Relaxed point defects in Ga2Mg3Se6 (C2)

Each is one defect in a periodic cell, named by the atoms that it adds and removes. Nearby atoms may have rearranged, and its site needn't be the most stable one. Unless it was free, the lattice is the bulk crystal's, which may come from another functional.

Ga in place of one Se atom (Ga11Mg15Se29, charge +5), loosely relaxed in r2SCAN:
55
Lattice="-2.9943 8.3132 5.789 2.9943 8.3132 -5.789 -11.8792 0 -5.8182" pbc="T T T"
Mg -8.676 5.638 -8.748
Mg -9.169 11.291 -8.281
Ga -5.523 7.977 -8.155
Se -10.3 4.229 -7.222
Se -7.425 7.125 -7.151
Se -10.412 9.487 -7.097
Se -7.304 12.456 -7.071
Se -4.369 9.667 -7.012
Ga -8.514 3.085 -6.209
Mg -11.832 5.824 -5.777
Ga -11.878 10.916 -5.785
Mg -5.875 5.658 -5.652
Ga -5.895 10.973 -5.668
Mg -8.801 13.957 -5.574
Se -7.324 9.518 -4.452
Se -1.414 9.562 -4.484
Se -10.385 12.296 -4.407
Se -4.447 12.464 -4.415
Se -7.501 4.076 -4.348
Se 1.507 7.048 -4.336
Se -4.356 7.138 -4.338
Se -10.417 7.141 -4.195
Se -7.371 15.551 -4.238
Ga -11.87 8.5 -2.957
Mg -5.849 2.577 -2.897
Mg -2.945 5.628 -2.946
Ga -5.872 8.286 -2.901
Mg -8.766 10.859 -2.875
Mg -3 10.937 -2.918
Mg -5.903 13.913 -2.871
Mg -8.895 5.695 -2.815
Ga -0.067 8.481 -2.845
Se -1.415 7.072 -1.552
Se -1.576 1.402 -1.502
Se -7.398 7.144 -1.469
Se -4.449 15.472 -1.477
Se -4.342 4.092 -1.378
Se -13.385 7.055 -1.444
Se -4.448 9.543 -1.363
Se -1.384 12.348 -1.37
Se -10.434 9.534 -1.293
Se -7.383 12.404 -1.338
Ga -0.415 16.326 -0.394
Mg -5.906 5.705 -0.054
Ga -5.908 10.913 -0.067
Mg -3.072 13.862 -0.135
Ga -3.02 2.744 0.098
Se -1.495 9.536 1.331
Se -7.39 9.561 1.28
Se -4.524 12.387 1.337
Se -1.432 4.097 1.356
Se -4.357 7.127 1.416
Ga -6.069 8.127 2.671
Mg -3.054 5.524 2.806
Mg -2.874 11.09 2.776

Ga in place of one Se atom (Ga11Mg15Se29, charge -3), loosely relaxed in r2SCAN:
55
Lattice="-2.9943 8.3132 5.789 2.9943 8.3132 -5.789 -11.8792 0 -5.8182" pbc="T T T"
Mg -9.461 10.864 -9.223
Ga -6.014 8.073 -9.057
Mg -8.959 5.515 -8.689
Se -4.438 9.27 -7.359
Se -7.268 12.056 -7.403
Se -7.356 6.875 -7.345
Se -10.587 9.557 -7.259
Se -10.482 4.227 -7.054
Mg -8.944 13.871 -6.449
Ga -5.805 10.725 -6.033
Mg -5.876 5.632 -5.797
Ga -8.924 2.616 -5.709
Mg -11.857 5.838 -5.443
Se -10.477 12.519 -4.724
Ga -10.535 1.122 -4.624
Se -4.411 12.215 -4.603
Se -7.479 14.932 -4.57
Se -7.279 9.554 -4.49
Se -7.383 4.132 -4.382
Se -1.545 9.354 -4.405
Se -4.405 7.006 -4.251
Se 1.369 6.985 -4.248
Se -10.228 7.348 -4.175
Se -12.954 5.016 -3.238
Mg -8.79 11.215 -3.202
Mg -5.85 13.771 -3.125
Mg -2.916 10.897 -2.957
Mg -5.932 2.589 -2.868
Mg -8.889 5.578 -2.876
Ga -5.934 8.251 -2.903
Mg -3.028 5.478 -2.763
Ga -0.189 8.174 -2.823
Ga -11.736 8.604 -2.78
Se -4.496 15.305 -1.675
Se -1.588 1.068 -1.568
Se -10.263 9.998 -1.531
Se -7.376 7.029 -1.443
Se -4.497 9.571 -1.386
Se -7.279 12.427 -1.421
Se -1.523 12.5 -1.4
Se -4.33 3.855 -1.299
Se -1.562 6.944 -1.3
Se -13.311 7.791 -1.045
Mg -5.837 5.509 -0.107
Ga -0.072 11.003 -0.088
Ga -5.973 10.914 -0.042
Mg -3.128 13.989 -0.004
Ga -2.605 2.504 0.371
Se -7.482 9.549 1.233
Se -4.46 7.014 1.388
Se -1.406 9.688 1.447
Se -4.572 12.351 1.377
Ga -6.014 8.261 2.695
Mg -3.011 10.986 3.021
Mg -3.11 6.273 3.376

Ga in place of one Se atom (Ga11Mg15Se29, charge +2, atomic moments summing to 0.6 μB), relaxed in r2SCAN:
55
Lattice="-2.9943 8.3132 5.789 2.9943 8.3132 -5.789 -11.8792 0 -5.8182" pbc="T T T"
Mg -8.967 10.911 -8.757
Mg -8.797 5.574 -8.735
Ga -5.507 7.896 -8.251
Se -10.356 4.193 -7.241
Se -7.424 7.111 -7.232
Se -10.388 9.511 -7.169
Se -7.368 12.304 -7.223
Se -4.383 9.597 -7.064
Ga -9.091 2.542 -5.839
Ga -11.837 10.917 -5.819
Ga -5.954 10.92 -5.754
Mg -8.842 13.961 -5.795
Mg -6.007 5.56 -5.693
Ga -11.551 0.673 -5.373
Se -1.363 9.579 -4.473
Se -10.383 12.368 -4.474
Se -4.463 12.393 -4.477
Se -7.569 3.981 -4.409
Se -7.384 9.538 -4.433
Se -4.492 7.053 -4.338
Se 1.588 7.097 -4.347
Se -7.344 15.447 -4.32
Se -10.459 7.044 -4.227
Mg -2.949 5.637 -2.954
Mg -5.909 2.656 -2.925
Mg -8.881 5.599 -2.882
Ga -5.952 8.271 -2.896
Ga 0.033 8.348 -2.91
Ga -11.855 8.4 -2.882
Mg -8.878 10.932 -2.883
Mg -2.953 10.923 -2.93
Mg -5.846 13.889 -2.904
Se -1.484 7.141 -1.555
Se -7.463 7.113 -1.455
Se -4.419 15.45 -1.503
Se -1.476 1.408 -1.397
Se -4.381 4.129 -1.375
Se -10.445 9.583 -1.356
Se -4.498 9.559 -1.398
Se -7.379 12.426 -1.371
Se -1.387 12.357 -1.373
Se -13.421 7.246 -1.316
Ga -5.915 10.957 -0.059
Mg -2.935 13.994 -0.085
Ga -2.977 2.744 0.033
Mg -5.914 5.74 -0.013
Mg -0.005 5.768 -0.046
Se -4.502 12.455 1.276
Se -1.507 4.161 1.382
Se -7.323 9.609 1.363
Se -1.421 9.566 1.36
Se -4.368 7.12 1.483
Ga -5.921 8.28 2.84
Mg -2.925 11.096 2.781
Mg -2.977 5.665 2.982

Ga in place of one Se atom (Ga11Mg15Se29, charge +4, atomic moments summing to 0.6 μB), relaxed in r2SCAN:
55
Lattice="-2.9943 8.3132 5.789 2.9943 8.3132 -5.789 -11.8792 0 -5.8182" pbc="T T T"
Mg -8.712 5.655 -8.746
Mg -9.185 11.299 -8.328
Ga -5.512 7.957 -8.176
Se -10.301 4.198 -7.216
Se -7.41 7.124 -7.154
Se -10.411 9.518 -7.101
Se -7.284 12.419 -7.099
Se -4.355 9.642 -7.016
Ga -8.51 3.045 -6.23
Mg -11.835 5.818 -5.78
Ga -11.863 10.924 -5.767
Ga -5.878 10.961 -5.678
Mg -5.878 5.664 -5.647
Mg -8.778 13.965 -5.627
Se -7.498 4.058 -4.368
Se -7.321 9.533 -4.443
Se -1.414 9.575 -4.447
Se -10.375 12.342 -4.412
Se -4.435 12.453 -4.412
Se -10.334 7.15 -4.282
Se -4.372 7.127 -4.297
Se -7.346 15.537 -4.25
Se 1.459 7.045 -4.237
Ga -11.816 8.417 -2.956
Mg -5.851 2.594 -2.892
Mg -2.937 5.629 -2.898
Ga -5.886 8.299 -2.877
Mg -8.759 10.919 -2.895
Mg -2.984 10.941 -2.887
Mg -5.861 13.93 -2.871
Mg -8.896 5.678 -2.847
Ga -0.062 8.436 -2.825
Se -1.613 1.458 -1.506
Se -13.256 7.015 -1.497
Se -7.418 7.133 -1.469
Se -1.469 7.111 -1.479
Se -4.429 15.483 -1.471
Se -4.384 4.114 -1.355
Se -10.372 9.54 -1.325
Se -4.471 9.567 -1.342
Se -1.38 12.348 -1.343
Se -7.369 12.444 -1.342
Ga -0.731 15.936 -0.72
Mg -3.037 13.905 -0.075
Mg -5.909 5.745 -0.013
Ga -5.925 10.946 -0.044
Ga -3.034 2.735 0.085
Se -1.469 4.117 1.343
Se -7.417 9.576 1.267
Se -4.525 12.403 1.347
Se -1.442 9.541 1.372
Se -4.368 7.165 1.455
Ga -6.037 8.256 2.734
Mg -3.028 5.566 2.845
Mg -2.891 11.06 2.786

Ga in place of one Se atom (Ga11Mg15Se29, charge -2, atomic moments summing to 0.4 μB), loosely relaxed in r2SCAN:
55
Lattice="-2.9943 8.3132 5.789 2.9943 8.3132 -5.789 -11.8792 0 -5.8182" pbc="T T T"
Ga -6.095 8.332 -8.895
Mg -8.967 10.982 -8.768
Mg -8.874 5.631 -8.67
Se -10.352 4.138 -7.247
Se -7.345 6.959 -7.239
Se -4.451 9.498 -7.16
Se -10.492 9.612 -7.173
Se -7.323 12.378 -7.19
Ga -5.861 10.894 -5.892
Mg -5.89 5.638 -5.755
Mg -8.802 14.009 -5.825
Ga -9.061 2.413 -5.704
Ga -10.722 1.106 -4.543
Se -7.307 9.599 -4.451
Se -10.447 12.438 -4.511
Se -4.44 12.367 -4.47
Se -7.392 4.062 -4.442
Se -10.363 7.03 -4.364
Se -1.395 9.583 -4.417
Se -4.368 7.104 -4.328
Se 1.497 7.085 -4.305
Se -7.333 15.306 -4.302
Mg -8.851 5.55 -2.971
Mg -8.886 11.011 -2.98
Mg -6.003 2.623 -2.891
Mg -2.953 5.607 -2.892
Ga -11.784 8.309 -2.94
Ga -5.925 8.268 -2.941
Ga 0.017 8.289 -2.879
Mg -2.955 10.954 -2.909
Mg -5.888 13.874 -2.929
Se -13.316 7.098 -1.524
Se -7.421 7.08 -1.516
Se -1.519 7.115 -1.473
Se -10.394 9.633 -1.507
Se -4.466 15.376 -1.475
Se -1.568 1.288 -1.363
Se -4.413 4.086 -1.373
Se -4.512 9.564 -1.392
Se -7.325 12.376 -1.367
Se -1.46 12.415 -1.347
Mg 0.025 5.671 -0.06
Ga -2.977 2.676 0.015
Mg -5.939 5.702 -0.013
Ga -5.954 10.913 -0.009
Ga -0.026 10.953 0.03
Mg -2.993 13.998 0.035
Se -1.633 4.202 1.339
Se -7.407 9.566 1.36
Se -1.438 9.565 1.386
Se -4.524 12.365 1.361
Se -4.486 7.117 1.501
Mg -3 5.68 2.938
Ga -5.995 8.322 2.91
Mg -2.946 10.982 2.936

Ga in place of one Mg atom (Ga11Mg14Se30, charge -1), relaxed in r2SCAN:
55
Lattice="-2.9943 8.3132 5.789 2.9943 8.3132 -5.789 -11.8792 0 -5.8182" pbc="T T T"
Mg -8.822 10.992 -8.772
Ga -5.891 8.251 -8.663
Mg -8.905 5.545 -8.637
Se -7.456 7.102 -7.275
Se -10.386 9.6 -7.265
Se -10.197 3.955 -7.073
Se -4.477 9.567 -7.144
Se -7.337 12.372 -7.123
Ga -8.773 2.467 -5.844
Mg -6.006 5.718 -5.756
Ga -11.833 10.914 -5.84
Mg -8.891 14.001 -5.806
Ga -5.917 10.903 -5.742
Se -1.302 9.691 -4.681
Se -10.493 6.963 -4.455
Se -10.441 12.398 -4.458
Se -10.273 1.189 -4.431
Se -7.436 4.01 -4.433
Se -1.558 4.157 -4.366
Se -7.443 9.569 -4.414
Se 1.464 6.978 -4.255
Se -4.554 7.187 -4.318
Se -4.411 12.217 -4.341
Se -7.385 15.32 -4.263
Ga 0.017 8.453 -3.055
Mg -8.978 5.545 -3.001
Ga -11.86 8.207 -2.964
Mg -2.908 5.904 -2.9
Mg -8.942 10.966 -2.882
Mg -5.874 13.819 -2.891
Mg -5.903 2.709 -2.798
Ga -6.067 8.287 -2.831
Mg -2.834 10.472 -2.763
Se -1.88 7.929 -1.737
Se -7.509 6.942 -1.481
Se -13.387 7.045 -1.525
Se -4.447 15.357 -1.481
Se -1.461 1.285 -1.414
Se -4.311 4.255 -1.418
Se -10.339 9.386 -1.416
Se -1.449 12.283 -1.385
Se -4.734 9.598 -1.251
Se -7.451 12.45 -1.316
Ga -0.2 5.841 -0.503
Ga -2.843 2.783 -0.115
Mg -2.967 13.922 -0.035
Mg -5.982 5.608 0.058
Ga -6.077 11.017 0.11
Se -1.452 4.148 1.32
Se -1.385 9.598 1.403
Se -4.478 7.046 1.502
Se -7.442 9.57 1.461
Mg -2.981 5.533 2.878
Ga -5.936 8.291 2.923
Mg -2.907 11.028 2.911

Ga in place of one Mg atom (Ga21Mg29Se60, charge +1), relaxed in r2SCAN:
110
Lattice="3.0139 8.3132 -11.5838 -3.0139 8.3132 11.5838 11.8596 0 11.613" pbc="T T T"
Se 4.388 7.012 -7.325
Se 4.52 9.551 -4.434
Se 1.468 12.399 -4.433
Se 1.541 7.116 -4.291
Se 7.453 7.09 -4.311
Mg 2.983 5.614 -2.872
Ga 5.955 8.288 -2.885
Mg 2.981 10.94 -2.893
Se 4.452 7.097 -1.467
Se 1.525 4.086 -1.357
Se 10.414 7.09 -1.449
Se 7.376 9.579 -1.359
Se 1.429 9.6 -1.322
Se 4.486 12.391 -1.332
Ga 2.968 2.643 -0.01
Mg -0.001 5.712 -0.002
Mg 5.947 5.701 0.023
Ga 5.95 10.949 0.019
Mg 2.959 14.05 -0.026
Se 1.502 1.27 1.351
Se 4.404 4.07 1.368
Se 10.529 9.525 1.397
Se 4.498 9.587 1.375
Se 7.404 12.388 1.37
Se 1.371 12.469 1.416
Se 1.502 7.098 1.484
Se 7.446 7.107 1.496
Se 13.479 7.012 1.564
Mg 5.921 2.61 2.915
Mg -0.011 2.681 2.897
Mg 2.97 5.613 2.899
Mg 8.891 5.606 2.913
Ga -0.008 8.274 2.899
Ga 5.93 8.293 2.909
Mg 8.931 10.923 2.908
Mg 2.98 10.956 2.928
Ga -0.012 13.91 2.898
Mg 5.961 13.92 2.911
Ga 11.925 8.304 2.981
Se 4.426 7.096 4.32
Se 10.404 7.074 4.321
Se 4.324 1.211 4.426
Se 1.52 4.098 4.444
Se 1.427 9.568 4.422
Se 7.359 9.573 4.437
Se 4.499 12.405 4.445
Se 7.449 4.072 4.454
Se 13.348 9.585 4.472
Se 10.447 12.386 4.453
Ga 2.934 2.632 5.802
Ga 8.902 2.633 5.806
Mg -0.019 5.71 5.795
Mg 5.921 5.703 5.809
Mg 11.893 5.739 5.849
Ga 0.031 10.949 5.791
Ga 5.939 10.946 5.814
Ga 11.882 10.96 5.832
Mg 2.961 13.977 5.809
Mg 8.905 14.015 5.801
Se -1.45 9.6 7.117
Se 7.478 1.265 7.185
Se 4.378 4.074 7.154
Se 10.366 4.078 7.155
Se 4.501 9.571 7.169
Se 10.46 9.576 7.194
Se 1.421 12.403 7.166
Se 7.367 12.408 7.164
Se 1.48 7.099 7.277
Se 7.431 7.084 7.293
Mg 5.92 2.643 8.704
Mg 11.872 2.628 8.716
Mg 2.934 5.603 8.703
Mg 8.906 5.604 8.704
Ga -0.035 8.298 8.669
Ga 5.92 8.28 8.704
Ga 11.875 8.3 8.736
Mg 2.963 10.943 8.709
Mg 8.876 10.944 8.7
Mg 5.919 13.927 8.704
Mg 11.87 13.926 8.695
Ga 8.9 16.599 8.71
Se -1.562 7.115 10.084
Se 4.408 7.083 10.114
Se 10.359 7.1 10.128
Se 1.378 9.573 10.213
Se 7.338 9.571 10.24
Se 4.472 12.408 10.244
Se 10.418 12.402 10.243
Se 10.334 1.239 10.258
Se 7.462 4.075 10.253
Ga 8.905 2.634 11.605
Mg 5.919 5.703 11.598
Ga 5.9 10.947 11.595
Ga 11.807 10.948 11.618
Mg 8.878 13.976 11.599
Se 10.32 4.099 12.962
Se 4.481 9.573 12.971
Se 10.413 9.568 12.989
Se 7.34 12.405 12.964
Se 1.434 7.073 13.085
Se 7.413 7.097 13.087
Ga -0.087 8.303 14.424
Mg 8.87 5.614 14.507
Ga 5.908 8.291 14.499
Mg 8.859 10.955 14.482
Se 4.391 7.107 15.913
Se 10.339 7.097 15.924
Se 7.34 9.585 16.033
Se 10.465 12.47 15.993
Se 7.388 7.096 18.873

Mg in place of one Ga atom (Ga19Mg31Se60, charge -1), relaxed in r2SCAN:
110
Lattice="3.0139 8.3132 -11.5838 -3.0139 8.3132 11.5838 11.8596 0 11.613" pbc="T T T"
Se 4.474 7.126 -7.252
Se 1.538 7.025 -4.374
Se 4.558 9.566 -4.421
Se 1.443 12.389 -4.423
Se 7.481 7.079 -4.304
Mg 2.987 5.597 -2.904
Ga 5.974 8.276 -2.892
Mg 2.977 10.92 -2.902
Se 4.486 7.049 -1.491
Se 10.371 7.124 -1.46
Se 1.525 9.488 -1.449
Se 1.533 4.094 -1.345
Se 7.378 9.571 -1.348
Se 4.5 12.395 -1.342
Ga 2.971 2.633 0.001
Mg 0 5.731 0.001
Mg 5.968 5.678 0.012
Mg 0 10.902 0.001
Ga 5.923 10.935 0.008
Mg 2.975 14.012 0.052
Se 1.551 1.263 1.379
Se 4.408 4.082 1.365
Se 4.498 9.566 1.385
Se 10.468 9.577 1.396
Se 1.505 12.439 1.421
Se 7.369 12.382 1.37
Se 1.456 7.088 1.541
Se 7.446 7.083 1.503
Se 13.394 7.067 1.515
Mg -0.011 2.643 2.894
Mg 5.946 2.639 2.899
Mg 2.952 5.607 2.907
Mg 8.923 5.596 2.906
Ga -0.099 8.284 2.935
Ga 5.932 8.291 2.905
Ga 11.899 8.276 2.916
Mg 2.938 10.961 2.915
Mg 8.911 10.952 2.917
Mg 0.038 13.916 2.894
Mg 5.93 13.916 2.907
Ga 2.98 16.598 2.911
Se 4.434 7.08 4.318
Se 10.38 7.083 4.325
Se 4.411 1.263 4.434
Se 7.462 4.086 4.45
Se 1.4 9.554 4.438
Se 7.355 9.578 4.438
Se 13.307 9.583 4.441
Se 1.531 4.063 4.45
Se 4.49 12.398 4.454
Se 10.43 12.392 4.466
Ga 2.976 2.62 5.804
Ga 8.884 2.62 5.811
Mg -0.013 5.66 5.824
Mg 5.93 5.697 5.807
Mg 11.873 5.661 5.79
Ga -0.012 10.942 5.789
Ga 11.872 10.942 5.826
Ga 5.93 10.96 5.808
Mg 2.952 14.019 5.796
Mg 8.908 14.019 5.818
Se 1.43 12.392 7.149
Se 7.448 1.262 7.181
Se 4.398 4.086 7.165
Se 10.33 4.064 7.164
Se -1.447 9.582 7.174
Se 4.505 9.577 7.177
Se 10.46 9.553 7.176
Se 7.37 12.399 7.162
Se 1.48 7.082 7.289
Se 7.426 7.08 7.296
Mg 5.914 2.639 8.716
Mg 11.871 2.643 8.721
Mg 2.937 5.595 8.709
Mg 8.908 5.607 8.708
Ga -0.039 8.276 8.699
Ga 5.929 8.291 8.709
Ga 11.96 8.284 8.68
Mg 2.949 10.953 8.698
Mg 8.922 10.961 8.7
Mg 5.93 13.916 8.707
Mg 11.822 13.915 8.721
Ga 8.88 16.598 8.703
Se -1.534 7.066 10.1
Se 4.414 7.083 10.111
Se 10.405 7.088 10.074
Se 10.308 1.264 10.235
Se 7.452 4.082 10.25
Se 1.392 9.578 10.218
Se 7.361 9.566 10.23
Se 4.49 12.381 10.245
Se 10.355 12.439 10.194
Ga 8.889 2.634 11.614
Mg 5.892 5.678 11.602
Ga 5.937 10.935 11.608
Mg 8.885 14.012 11.563
Se 10.327 4.094 12.959
Se 4.482 9.57 12.963
Se 7.36 12.395 12.957
Se 7.374 7.048 13.106
Se 1.489 7.124 13.074
Se 10.335 9.488 13.064
Mg 8.874 5.597 14.519
Ga 5.886 8.277 14.506
Mg 8.883 10.92 14.517
Se 4.379 7.079 15.918
Se 10.323 7.024 15.989
Se 7.302 9.567 16.036
Se 10.417 12.39 16.038
Se 7.386 7.125 18.866
